Relaxed structures: I41/a ZrGeO4(001) on Fm-3m CaTe(100)

4 cells of ZrGeO4(001) on 5 of CaTe(100), with [010] along [01-3]; the film is strained by +3.3% and +3.3% in the plane and −2.4% along its normal. The learned potential PET-MAD placed the film on the substrate, for up to three pairs of terminations. DFT then relaxed up to 6 Å on each side of the interface, with the rest of the substrate held and the rest of the film rigid, and the same atoms of each slab alone.

The strained slab of I41/a ZrGeO4(001) alone (28 Ge, 112 O and 28 Zr atoms), relaxed in r2SCAN+rVV10:
168
Lattice="4.497 8.994 0 -8.994 4.497 0 0 0 30.24" pbc="T T F"
O -2.914 1.697 6.565
O 0.653 3.155 6.565
O -7.411 3.945 6.565
O -3.843 5.403 6.564
O -0.665 6.194 6.565
O 2.902 7.652 6.564
O -5.162 8.442 6.565
O -1.595 9.9 6.564
Ge -0.006 4.674 7.249
Ge -4.503 6.923 7.249
Ge 2.242 9.171 7.249
Ge -2.254 11.42 7.249
Zr -3.379 3.55 7.474
Zr -7.876 5.798 7.474
Zr -1.13 8.047 7.474
Zr -5.627 10.296 7.474
O -0.86 0.939 8.143
O -5.357 3.187 8.143
O -1.4 3.913 8.142
O 1.388 5.436 8.143
O -5.898 6.162 8.143
O -3.109 7.684 8.143
O 0.848 8.41 8.143
O -3.649 10.659 8.143
O -3.134 2.147 9.18
O 0.874 2.705 9.18
O -7.631 4.395 9.18
O -3.623 4.953 9.18
O -0.886 6.644 9.18
O 3.122 7.202 9.181
O -5.383 8.892 9.18
O -1.374 9.45 9.181
Zr -1.13 2.426 9.956
Zr -5.627 4.674 9.956
Ge -2.254 5.798 9.969
Zr 1.118 6.923 9.956
Ge -6.751 8.047 9.969
Zr -3.379 9.171 9.956
Ge -0.005 10.295 9.969
Ge -4.502 12.544 9.969
O -1.416 4.44 10.793
O 1.405 4.907 10.794
O -5.913 6.689 10.793
O -3.093 7.156 10.794
O 0.833 8.937 10.793
O 3.653 9.404 10.794
O -3.664 11.185 10.793
O -0.844 11.653 10.794
O -2.544 2.202 11.699
O 0.283 2.648 11.699
O -7.041 4.451 11.699
O -4.214 4.896 11.699
O -0.296 6.699 11.699
O 2.531 7.145 11.699
O -4.793 8.948 11.699
O -1.966 9.393 11.699
Ge -3.379 3.549 12.547
Zr -0.004 4.673 12.545
Ge -7.876 5.798 12.547
Zr -4.502 6.922 12.545
Ge -1.13 8.046 12.547
Zr 2.244 9.17 12.545
Ge -5.627 10.295 12.547
Zr -2.253 11.419 12.545
O -0.23 0.466 13.393
O -4.727 2.714 13.393
O -2.031 4.384 13.393
O 2.019 4.963 13.393
O -6.528 6.632 13.393
O -2.478 7.211 13.393
O 0.218 8.881 13.393
O -4.279 11.129 13.393
O -2.478 1.591 14.272
O 0.217 3.257 14.273
O -6.975 3.84 14.272
O -4.28 5.506 14.273
O -0.229 6.088 14.272
O 2.465 7.754 14.273
O -4.726 8.336 14.272
O -2.032 10.003 14.273
Ge -1.131 2.425 15.121
Ge -5.628 4.674 15.121
Zr -2.254 5.799 15.121
Ge 1.118 6.922 15.121
Zr -6.751 8.047 15.121
Ge -3.379 9.171 15.121
Zr -0.005 10.296 15.121
Zr -4.502 12.544 15.121
O -0.296 1.077 15.968
O -4.793 3.326 15.968
O -1.965 3.773 15.968
O 1.953 5.574 15.968
O -6.462 6.022 15.968
O -2.544 7.823 15.968
O 0.283 8.27 15.968
O -4.214 10.519 15.968
O 0.828 3.326 16.848
O -3.669 5.575 16.848
O -0.841 6.021 16.848
O 3.077 7.823 16.848
O -5.338 8.269 16.848
O -1.42 10.072 16.848
O 1.407 10.518 16.848
O -3.09 12.766 16.848
Zr -3.377 3.549 17.694
Ge -0.006 4.674 17.696
Zr -7.874 5.798 17.694
Ge -4.503 6.922 17.696
Zr -1.129 8.046 17.694
Ge 2.243 9.171 17.696
Zr -5.626 10.295 17.694
Ge -2.254 11.419 17.696
O -0.907 1.011 18.542
O -5.404 3.26 18.542
O -1.354 3.839 18.543
O 1.342 5.508 18.542
O -5.851 6.087 18.543
O -3.155 7.756 18.542
O 0.895 8.335 18.543
O -3.602 10.584 18.543
O -3.142 2.141 19.447
O 0.882 2.71 19.445
O -7.639 4.389 19.447
O -3.615 4.958 19.445
O -0.893 6.638 19.447
O 3.131 7.207 19.445
O -5.39 8.886 19.447
O -1.366 9.455 19.445
Zr -1.129 2.424 20.285
Zr -5.626 4.673 20.285
Ge -2.255 5.798 20.268
Zr 1.119 6.921 20.285
Ge -6.752 8.047 20.268
Zr -3.378 9.17 20.285
Ge -0.007 10.296 20.268
Ge -4.504 12.544 20.268
O -1.412 4.431 21.059
O 1.396 4.917 21.058
O -5.909 6.679 21.059
O -3.101 7.165 21.058
O 0.837 8.928 21.059
O 3.644 9.414 21.058
O -3.66 11.176 21.059
O -0.853 11.662 21.058
O -2.616 2.152 22.1
O 0.352 2.695 22.099
O -7.113 4.4 22.1
O -4.145 4.944 22.099
O -0.368 6.649 22.1
O 2.6 7.192 22.099
O -4.865 8.897 22.1
O -1.897 9.441 22.099
Zr -0.008 4.672 22.758
Zr -4.505 6.921 22.758
Zr 2.24 9.169 22.758
Zr -2.257 11.418 22.758
Ge -3.381 3.548 22.991
Ge -7.878 5.796 22.991
Ge -1.133 8.044 22.991
Ge -5.63 10.293 22.991
O -0.404 0.643 23.677
O -4.902 2.892 23.677
O -1.863 4.207 23.676
O 1.844 5.14 23.677
O -6.359 6.456 23.676
O -2.653 7.389 23.677
O 0.386 8.704 23.676
O -4.111 10.953 23.676
